Relaxed structures from a DFT study of the Ga vacancy at the threading mixed (a+c) dislocation in GaN (P63mc)

They can include metastable forms and reference structures, such as a clean host or a free molecule. Learned potentials proposed many of the starting structures, and made any amorphous part.

The defect in the dipole's cell (Ga335N336, charge -3), relaxed in r2SCAN:
671
Lattice="19.2073 -19.3712 2.4399 18.9034 19.3712 -3.2153 0 0 10.3674" pbc="T T T"
N 16.95 11.993 -1.88
N 20.165 11.99 -1.78
N 23.337 12.001 -1.822
N 15.482 14.844 -1.813
N 18.728 14.779 -1.665
N 21.922 14.771 -1.654
N 21.699 9.188 -1.635
Ga 13.679 10.163 -1.556
Ga 28.032 7.449 -1.512
Ga 26.428 10.155 -1.397
N 20.629 17.542 -1.437
N 17.453 17.578 -1.443
Ga 16.907 10.109 -1.292
Ga 23.245 10.125 -1.256
Ga 15.353 12.938 -1.325
Ga 18.567 7.355 -1.156
Ga 24.892 7.429 -1.226
Ga 20.154 10.101 -1.207
Ga 24.919 12.902 -1.216
Ga 26.616 4.721 -1.128
Ga 21.756 7.414 -1.126
Ga 18.589 12.885 -1.149
Ga 21.772 12.886 -1.124
Ga 17.167 15.694 -1.001
Ga 20.345 4.624 -0.915
Ga 23.513 4.656 -0.947
Ga 20.365 15.661 -0.949
Ga 28.591 2.094 -0.789
Ga 25.462 1.919 -0.688
Ga 19.087 18.446 -0.715
Ga 35.335 0.974 -0.626
Ga 32.202 1.265 -0.613
Ga 19.146 1.828 -0.605
Ga 22.306 1.879 -0.623
Ga 30.314 -0.509 -0.484
N 32.574 4.786 -0.367
Ga 21.062 -0.918 -0.28
Ga 24.223 -0.88 -0.312
Ga 27.363 -0.805 -0.329
N 7.068 4.643 -0.284
Ga 12.849 0.543 -0.123
Ga 34.17 3.785 -0.11
N 10.33 4.579 -0.123
N 8.85 7.4 -0.067
Ga 26.213 -3.626 0.029
Ga 9.879 0.839 0.024
Ga 3.565 0.913 0.048
Ga 6.728 0.907 0.033
N 31.299 -4.393 0.116
N 10.511 10.213 0.096
Ga 29.487 -3.55 0.24
N 12.103 7.333 0.21
Ga 16.794 -3.797 0.33
Ga 5.439 3.692 0.261
Ga 8.645 3.663 0.324
N 29.56 4.796 0.27
N 13.667 4.427 0.375
N 27.986 7.468 0.428
N 13.709 10.183 0.417
Ga 11.912 3.585 0.544
Ga 7.207 6.469 0.452
Ga 10.424 6.416 0.631
N 15.321 7.279 0.586
N 26.416 10.186 0.55
N 15.371 12.97 0.645
Ga 31.278 -6.29 0.722
N 12.206 -4.77 0.729
Ga 31.19 4.083 0.72
N 24.896 7.414 0.722
N 16.901 10.125 0.675
N 23.298 10.185 0.744
N 24.9 12.958 0.735
Ga 15.398 -6.588 0.843
N 26.6 4.687 0.815
N 18.561 7.323 0.807
N 20.086 10.152 0.793
N 18.563 12.928 0.812
N 21.746 12.939 0.829
N 10.646 -7.436 0.88
N 17.145 4.499 0.944
Ga 29.601 6.607 0.886
N 21.762 7.342 0.863
Ga 12.079 9.21 0.861
N 33.485 -1.651 1.002
N 20.373 4.566 1.046
N 23.533 4.609 1.006
Ga 13.67 6.293 1.005
N 17.132 15.732 0.959
N 20.323 15.71 1.008
Ga 13.843 -9.269 1.078
Ga 28.006 9.275 1.053
Ga 13.702 12.053 1.069
N 7.55 -7.387 1.214
Ga 13.845 -4.064 1.194
N 28.652 2.008 1.162
Ga 15.283 9.175 1.185
N 19.042 18.496 1.239
Ga 12.27 -6.585 1.336
N 9.226 -4.664 1.259
Ga 33.148 -3.534 1.254
N 35.357 1.033 1.334
N 32.238 1.34 1.327
N 22.341 1.828 1.337
N 25.504 1.869 1.272
Ga 26.487 6.54 1.308
Ga 24.863 9.255 1.317
Ga 16.947 11.972 1.344
N 30.297 -0.53 1.441
N 16.023 1.616 1.372
N 19.175 1.769 1.355
Ga 28.189 3.839 1.411
Ga 16.968 6.41 1.41
Ga 18.521 9.202 1.392
Ga 21.715 9.227 1.389
Ga 20.159 11.967 1.449
Ga 23.333 11.984 1.41
Ga 15.46 14.79 1.4
Ga 10.685 -9.24 1.498
N 6.16 -4.599 1.48
Ga 20.204 6.458 1.55
Ga 23.364 6.487 1.511
N 11.201 -1.986 1.562
N 24.248 -0.926 1.644
N 27.378 -0.854 1.62
Ga 15.683 3.486 1.645
Ga 18.708 14.732 1.557
Ga 21.901 14.729 1.577
N 4.894 -1.827 1.75
N 8.057 -1.847 1.675
N 14.763 -1.37 1.715
N 17.907 -1.068 1.74
N 21.087 -0.969 1.678
Ga 35.147 -0.856 1.745
Ga 25.134 3.741 1.685
Ga 9.147 -6.511 1.767
Ga 10.823 -3.826 1.848
N 12.835 0.569 1.807
Ga 18.845 3.658 1.768
Ga 22.009 3.712 1.779
N 34.147 3.867 1.824
Ga 17.433 17.527 1.781
Ga 20.602 17.5 1.79
Ga 32.115 -0.582 1.887
N 19.877 -3.752 2.035
N 23.034 -3.711 1.956
N 26.239 -3.672 1.99
N 3.591 0.945 2.003
N 6.753 0.941 1.988
N 9.892 0.88 1.976
Ga 27.156 1.039 1.993
Ga 30.357 1.476 2.03
N 23.064 -14.722 2.125
Ga 7.757 -3.715 2.123
Ga 17.687 0.823 2.127
Ga 20.818 0.917 2.095
Ga 23.974 0.959 2.055
Ga 33.849 2.014 2.132
N 19.899 -14.719 2.197
N 21.624 -6.486 2.2
N 24.815 -6.456 2.178
Ga 4.625 -3.702 2.237
N 29.502 -3.555 2.185
N 5.462 3.72 2.219
N 21.629 -11.978 2.276
N 24.822 -11.966 2.254
N 23.267 -9.222 2.268
N 26.48 -9.193 2.322
N 28.053 -6.395 2.324
N 16.773 -3.885 2.268
Ga 14.656 0.575 2.264
N 8.672 3.698 2.287
N 16.786 -14.654 2.392
N 18.478 -11.966 2.441
N 20.095 -9.244 2.369
N 18.477 -6.537 2.385
Ga 22.722 -1.833 2.396
Ga 25.884 -1.784 2.386
Ga 29.049 -1.664 2.359
Ga 12.874 -1.397 2.408
Ga 9.699 -1.007 2.38
Ga 6.515 -0.937 2.442
N 7.225 6.489 2.412
Ga 19.607 -18.457 2.525
Ga 16.393 -2.037 2.546
Ga 19.562 -1.881 2.455
Ga 3.345 -0.931 2.482
N 11.939 3.592 2.501
N 31.073 3.758 2.535
N 16.943 -9.255 2.629
N 10.452 6.432 2.598
Ga 21.474 -15.688 2.726
N 31.336 -6.291 2.7
Ga 21.495 -4.618 2.702
Ga 24.67 -4.578 2.675
Ga 11.557 1.701 2.708
Ga 2.043 1.842 2.733
Ga 5.208 1.846 2.707
Ga 8.38 1.815 2.718
Ga 18.337 -15.679 2.843
N 15.341 -11.934 2.761
N 15.344 -6.563 2.782
Ga 27.927 -4.49 2.796
N 29.554 6.539 2.823
N 12.104 9.201 2.833
Ga 20.063 -12.92 2.948
Ga 23.222 -12.909 2.856
Ga 21.698 -10.152 2.946
Ga 24.874 -10.123 2.915
Ga 23.239 -7.367 2.852
Ga 26.443 -7.322 2.903
Ga 18.391 -4.681 2.872
Ga 7.093 4.612 2.938
Ga 32.673 4.687 2.879
Ga 28.082 -10.109 3.034
N 13.793 -9.24 3.018
Ga 20.091 -7.407 2.962
N 13.731 -3.785 3.012
N 13.724 6.301 2.981
N 27.976 9.246 2.992
N 13.712 12.071 3.042
Ga 18.554 -10.162 3.128
Ga 29.679 -7.268 3.138
Ga 10.35 4.533 3.091
Ga 8.847 7.382 3.15
Ga 16.94 -12.885 3.186
N 12.21 -11.895 3.205
Ga 16.97 -7.439 3.246
N 33.119 -3.531 3.205
N 15.294 9.171 3.153
N 12.217 -6.528 3.276
Ga 15.318 -4.724 3.34
N 28.102 3.741 3.35
N 26.457 6.484 3.25
N 18.506 9.182 3.335
N 24.86 9.227 3.25
Ga 10.487 10.198 3.308
N 16.956 11.996 3.309
N 23.333 12.024 3.342
N 10.644 -9.207 3.439
Ga 31.37 -4.431 3.36
N 16.967 6.371 3.373
N 23.351 6.445 3.443
Ga 12.079 7.302 3.422
N 21.708 9.221 3.351
N 20.177 12.01 3.388
N 15.482 14.846 3.371
Ga 15.414 -10.142 3.456
Ga 29.697 4.748 3.514
N 20.166 6.425 3.487
N 18.729 14.778 3.516
N 21.923 14.78 3.531
Ga 13.831 -12.8 3.603
N 15.547 3.513 3.558
N 25.073 3.677 3.63
Ga 13.758 4.431 3.632
Ga 13.682 10.164 3.628
Ga 13.836 -7.446 3.677
N 9.106 -6.461 3.712
N 35.109 -0.813 3.697
N 18.777 3.62 3.72
N 21.952 3.658 3.731
Ga 28.033 7.455 3.672
N 20.629 17.545 3.746
N 17.454 17.578 3.74
N 10.737 -3.74 3.784
N 32.086 -0.568 3.823
Ga 15.302 7.296 3.799
Ga 26.426 10.158 3.812
Ga 12.262 -10.107 3.873
Ga 16.916 10.11 3.917
Ga 15.356 12.94 3.866
Ga 12.346 -4.73 3.974
N 20.759 0.862 4.047
N 23.911 0.896 4.011
N 27.092 0.974 3.953
N 30.294 1.356 3.969
Ga 18.562 7.362 4.042
Ga 24.899 7.437 3.972
Ga 23.282 10.161 4.013
Ga 24.915 12.906 3.992
Ga 10.698 -7.418 4.125
N 7.701 -3.655 4.069
N 17.628 0.788 4.074
N 33.844 2.092 4.081
Ga 26.614 4.725 4.057
Ga 21.761 7.429 4.138
Ga 20.136 10.128 4.057
Ga 18.6 12.884 4.064
Ga 21.775 12.897 4.076
N 4.578 -3.647 4.19
Ga 33.468 -1.731 4.222
N 14.621 0.549 4.196
Ga 17.103 4.566 4.161
Ga 17.169 15.694 4.185
Ga 20.363 15.665 4.238
N 25.835 -1.846 4.342
N 28.976 -1.756 4.315
N 12.824 -1.325 4.345
N 9.646 -0.953 4.34
Ga 20.354 4.655 4.302
Ga 23.508 4.682 4.261
N 19.51 -1.937 4.41
N 22.669 -1.89 4.351
N 3.295 -0.88 4.436
N 6.461 -0.883 4.398
Ga 28.592 2.096 4.394
N 19.629 -18.417 4.481
Ga 7.559 -7.392 4.461
Ga 9.246 -4.696 4.502
N 16.392 -2.112 4.497
Ga 25.46 1.926 4.495
Ga 19.087 18.447 4.47
N 24.64 -4.616 4.635
Ga 35.337 0.97 4.558
Ga 32.203 1.264 4.57
Ga 15.992 1.717 4.593
Ga 19.151 1.84 4.58
Ga 22.308 1.888 4.564
N 21.492 -15.66 4.68
N 21.445 -4.661 4.654
Ga 6.146 -4.633 4.715
Ga 30.314 -0.509 4.7
N 11.494 1.779 4.667
N 1.995 1.889 4.687
N 5.164 1.891 4.662
N 8.339 1.864 4.675
N 18.344 -15.641 4.793
N 23.229 -12.89 4.81
N 23.218 -7.384 4.807
N 18.317 -4.738 4.817
N 27.913 -4.544 4.766
Ga 11.147 -2.074 4.795
N 32.577 4.783 4.815
N 20.057 -12.901 4.898
N 21.683 -10.149 4.897
N 24.876 -10.121 4.873
N 20.047 -7.427 4.909
N 26.442 -7.34 4.867
Ga 8.021 -1.89 4.901
Ga 21.064 -0.913 4.904
Ga 24.223 -0.877 4.872
Ga 27.363 -0.802 4.854
N 7.067 4.642 4.9
N 28.099 -10.111 5
Ga 4.864 -1.866 4.977
Ga 14.734 -1.282 4.951
Ga 17.888 -0.99 4.961
N 16.915 -12.861 5.128
N 18.522 -10.161 5.073
N 29.707 -7.286 5.111
Ga 12.849 0.543 5.06
Ga 34.173 3.782 5.073
N 10.328 4.577 5.06
N 8.848 7.4 5.117
Ga 18.094 -17.509 5.246
N 16.906 -7.469 5.189
Ga 23.012 -3.669 5.183
Ga 26.213 -3.625 5.212
Ga 9.877 0.837 5.208
Ga 3.565 0.91 5.231
Ga 6.728 0.905 5.216
N 15.207 -4.811 5.278
N 31.297 -4.393 5.299
Ga 19.865 -3.703 5.267
N 10.505 10.213 5.278
Ga 19.953 -14.758 5.431
Ga 23.102 -14.754 5.354
N 15.365 -10.158 5.397
Ga 21.625 -6.456 5.432
Ga 24.801 -6.425 5.404
Ga 29.487 -3.55 5.424
Ga 5.438 3.69 5.445
N 12.098 7.331 5.394
N 13.771 -12.842 5.543
Ga 21.66 -11.99 5.509
Ga 24.836 -11.977 5.479
Ga 23.275 -9.212 5.497
Ga 26.472 -9.188 5.544
Ga 28.022 -6.373 5.543
Ga 16.794 -3.795 5.513
Ga 8.644 3.661 5.508
N 29.567 4.791 5.452
Ga 16.859 -14.708 5.633
Ga 20.121 -9.236 5.606
N 13.77 -7.477 5.617
Ga 18.497 -6.505 5.625
N 13.664 4.423 5.557
Ga 7.206 6.468 5.635
N 27.996 7.462 5.611
N 13.692 10.182 5.598
Ga 18.528 -11.986 5.68
Ga 11.909 3.583 5.727
N 26.447 10.174 5.744
N 12.211 -10.135 5.812
Ga 10.422 6.415 5.815
N 15.311 7.274 5.77
N 15.367 12.972 5.83
Ga 16.987 -9.265 5.871
Ga 31.278 -6.289 5.907
N 12.207 -4.768 5.912
Ga 31.196 4.076 5.904
N 24.905 7.407 5.913
N 16.859 10.116 5.868
N 19.921 10.244 5.893
N 23.415 10.264 5.856
N 24.908 12.99 5.932
Ga 15.402 -11.971 6.002
Ga 15.398 -6.586 6.026
N 26.609 4.681 5.999
N 21.773 7.155 5.969
N 18.552 7.318 6
Ga 12.071 9.209 6.044
N 21.745 12.949 6.025
N 18.555 12.964 6.011
N 10.645 -7.433 6.064
N 17.133 4.492 6.127
Ga 29.606 6.601 6.068
N 17.125 15.748 6.143
N 33.486 -1.65 6.186
N 20.346 4.534 6.249
N 23.558 4.582 6.203
Ga 13.667 6.289 6.187
Ga 28.019 9.269 6.238
N 20.323 15.72 6.193
Ga 13.843 -9.268 6.261
N 28.655 2.005 6.346
Ga 13.702 12.051 6.251
Ga 12.27 -11.93 6.448
N 7.546 -7.384 6.404
N 9.226 -4.663 6.443
Ga 13.846 -4.061 6.379
Ga 33.151 -3.533 6.441
Ga 15.266 9.171 6.367
N 19.041 18.5 6.424
Ga 12.27 -6.583 6.521
N 35.358 1.033 6.517
N 32.238 1.341 6.51
N 19.167 1.749 6.539
N 22.339 1.819 6.521
N 25.511 1.857 6.454
Ga 26.488 6.538 6.49
Ga 24.809 9.258 6.492
Ga 16.96 11.964 6.514
N 30.299 -0.532 6.625
N 16.02 1.612 6.557
Ga 28.195 3.836 6.594
Ga 16.967 6.408 6.591
Ga 18.557 9.209 6.566
Ga 20.172 11.922 6.621
Ga 23.322 11.948 6.584
Ga 15.462 14.791 6.582
Ga 10.683 -9.239 6.682
N 6.161 -4.598 6.661
N 11.2 -1.985 6.746
Ga 20.233 6.486 6.719
Ga 23.339 6.5 6.68
Ga 18.705 14.745 6.739
N 24.248 -0.93 6.828
N 27.381 -0.858 6.804
Ga 15.673 3.483 6.827
Ga 21.902 14.73 6.758
N 4.895 -1.824 6.933
N 8.057 -1.845 6.858
N 14.76 -1.374 6.898
N 17.904 -1.077 6.923
N 21.085 -0.974 6.862
Ga 35.148 -0.856 6.929
Ga 22.005 3.715 6.947
Ga 25.143 3.728 6.867
Ga 9.146 -6.508 6.957
Ga 10.823 -3.825 7.033
N 12.834 0.568 6.991
Ga 18.829 3.639 6.951
N 34.148 3.867 7.007
Ga 17.43 17.534 6.965
Ga 20.603 17.505 6.973
N 23.034 -3.713 7.14
Ga 32.116 -0.582 7.071
N 18.046 -17.456 7.2
N 19.877 -3.755 7.218
N 26.239 -3.673 7.174
N 3.591 0.946 7.186
N 6.753 0.941 7.171
N 9.892 0.881 7.16
Ga 23.973 0.957 7.237
Ga 27.159 1.034 7.177
Ga 30.357 1.473 7.214
N 23.064 -14.724 7.308
Ga 7.756 -3.713 7.307
Ga 17.681 0.812 7.312
Ga 20.815 0.914 7.277
Ga 33.849 2.014 7.316
N 19.9 -14.72 7.38
N 24.822 -11.966 7.437
N 21.624 -6.487 7.383
N 24.814 -6.457 7.362
Ga 4.627 -3.699 7.424
N 29.502 -3.556 7.368
Ga 14.654 0.572 7.448
N 5.462 3.72 7.402
N 21.629 -11.978 7.46
N 23.267 -9.222 7.451
N 26.478 -9.194 7.505
N 28.051 -6.395 7.508
N 16.772 -3.889 7.451
Ga 29.05 -1.666 7.543
N 8.672 3.698 7.47
N 16.788 -14.656 7.575
N 18.479 -11.967 7.624
N 20.096 -9.245 7.553
N 18.477 -6.539 7.569
Ga 19.561 -1.884 7.639
Ga 22.721 -1.835 7.579
Ga 25.884 -1.786 7.569
Ga 12.872 -1.398 7.592
Ga 9.699 -1.006 7.564
Ga 6.516 -0.935 7.626
N 7.225 6.489 7.596
Ga 19.607 -18.46 7.709
Ga 16.39 -2.042 7.731
Ga 3.345 -0.93 7.666
N 11.938 3.591 7.684
N 31.075 3.756 7.72
N 16.945 -9.256 7.812
N 10.452 6.431 7.782
Ga 21.474 -15.69 7.91
N 15.344 -11.936 7.944
N 31.334 -6.29 7.884
Ga 21.495 -4.619 7.885
Ga 24.67 -4.578 7.858
Ga 11.557 1.701 7.892
Ga 2.043 1.843 7.917
Ga 5.208 1.846 7.891
Ga 8.38 1.815 7.902
Ga 18.338 -15.681 8.027
Ga 23.222 -12.91 8.039
Ga 23.239 -7.368 8.036
N 15.345 -6.564 7.965
Ga 27.926 -4.491 7.98
N 29.554 6.535 8.007
N 12.102 9.199 8.017
Ga 20.064 -12.921 8.132
Ga 21.698 -10.153 8.129
Ga 24.873 -10.124 8.098
Ga 20.091 -7.408 8.146
Ga 26.442 -7.322 8.087
Ga 18.391 -4.682 8.055
Ga 7.093 4.613 8.122
Ga 32.673 4.687 8.063
Ga 28.079 -10.11 8.218
N 13.799 -9.241 8.201
N 13.731 -3.787 8.198
N 13.723 6.299 8.165
N 27.982 9.239 8.181
N 13.71 12.068 8.225
Ga 18.556 -10.163 8.312
Ga 29.678 -7.268 8.321
Ga 10.35 4.533 8.275
Ga 8.847 7.382 8.334
N 15.287 9.166 8.342
Ga 16.942 -12.887 8.37
N 12.215 -11.898 8.389
Ga 16.97 -7.441 8.43
N 33.118 -3.529 8.39
N 26.455 6.479 8.435
N 24.858 9.224 8.448
N 12.218 -6.529 8.46
Ga 15.318 -4.727 8.524
Ga 31.37 -4.431 8.544
N 28.104 3.738 8.534
N 18.505 9.184 8.535
Ga 10.487 10.197 8.492
Ga 15.418 -10.144 8.639
N 10.658 -9.21 8.62
N 16.969 6.367 8.557
N 23.345 6.422 8.643
Ga 12.079 7.301 8.605
N 15.544 3.51 8.743
Ga 29.698 4.746 8.699
N 20.17 6.4 8.683
Ga 13.834 -12.803 8.786
N 25.082 3.663 8.817
Ga 13.756 4.431 8.818
Ga 13.836 -7.448 8.86
N 9.107 -6.461 8.898
N 35.106 -0.807 8.881
N 18.765 3.602 8.906
N 21.952 3.641 8.907
N 10.737 -3.739 8.968
N 32.086 -0.567 9.007
Ga 15.302 7.292 8.981
Ga 12.269 -10.11 9.056
N 27.094 0.969 9.138
Ga 12.345 -4.732 9.158
N 20.756 0.854 9.232
N 23.911 0.891 9.195
N 30.293 1.356 9.153
Ga 10.697 -7.422 9.306
N 7.708 -3.642 9.253
N 17.624 0.779 9.26
N 33.842 2.096 9.265
Ga 17.1 4.564 9.343
N 4.578 -3.637 9.375
Ga 33.468 -1.73 9.405
N 14.621 0.548 9.38
N 22.669 -1.893 9.535
N 25.835 -1.848 9.525
N 28.977 -1.758 9.5
N 12.824 -1.325 9.529
N 9.648 -0.949 9.524
Ga 7.546 -7.401 9.632
N 19.508 -1.941 9.594
N 3.295 -0.874 9.62
N 6.462 -0.879 9.583
N 19.629 -18.416 9.665
Ga 9.245 -4.696 9.684
N 16.39 -2.116 9.682
N 21.445 -4.662 9.838
N 24.64 -4.617 9.818
Ga 15.991 1.716 9.776
N 5.164 1.893 9.846
N 21.492 -15.659 9.863
Ga 6.151 -4.62 9.898
N 11.496 1.781 9.851
N 1.994 1.891 9.87
N 8.34 1.866 9.859
N 18.345 -15.641 9.976
N 23.229 -12.89 9.994
N 23.218 -7.385 9.991
N 18.317 -4.74 10.001
N 27.913 -4.545 9.95
Ga 11.147 -2.074 9.978
N 20.057 -12.901 10.081
N 21.683 -10.15 10.08
N 24.876 -10.121 10.056
N 20.048 -7.428 10.093
N 26.443 -7.34 10.051
Ga 8.024 -1.885 10.085
Ga 14.734 -1.284 10.136
Ga 17.886 -0.995 10.145
N 28.099 -10.111 10.184
Ga 4.863 -1.861 10.161
N 16.915 -12.861 10.312
N 18.522 -10.161 10.256
N 29.707 -7.287 10.294
Ga 18.094 -17.508 10.43
N 16.906 -7.47 10.373
Ga 23.012 -3.67 10.367
Ga 23.102 -14.754 10.537
N 15.207 -4.814 10.462
Ga 19.864 -3.705 10.451
Ga 19.953 -14.758 10.615
N 15.366 -10.159 10.581
Ga 21.625 -6.457 10.616
Ga 24.801 -6.426 10.588
N 13.772 -12.843 10.726
Ga 21.66 -11.991 10.693
Ga 24.836 -11.977 10.663
Ga 23.275 -9.212 10.681
Ga 26.472 -9.188 10.728
Ga 28.022 -6.374 10.726
Ga 16.859 -14.708 10.817
Ga 20.121 -9.236 10.79
N 13.771 -7.479 10.801
Ga 18.497 -6.507 10.809
Ga 18.528 -11.987 10.863
N 12.212 -10.137 10.996
Ga 16.987 -9.266 11.055
Ga 15.402 -11.971 11.186
Ga 12.27 -11.932 11.632
N 18.045 -17.454 12.384
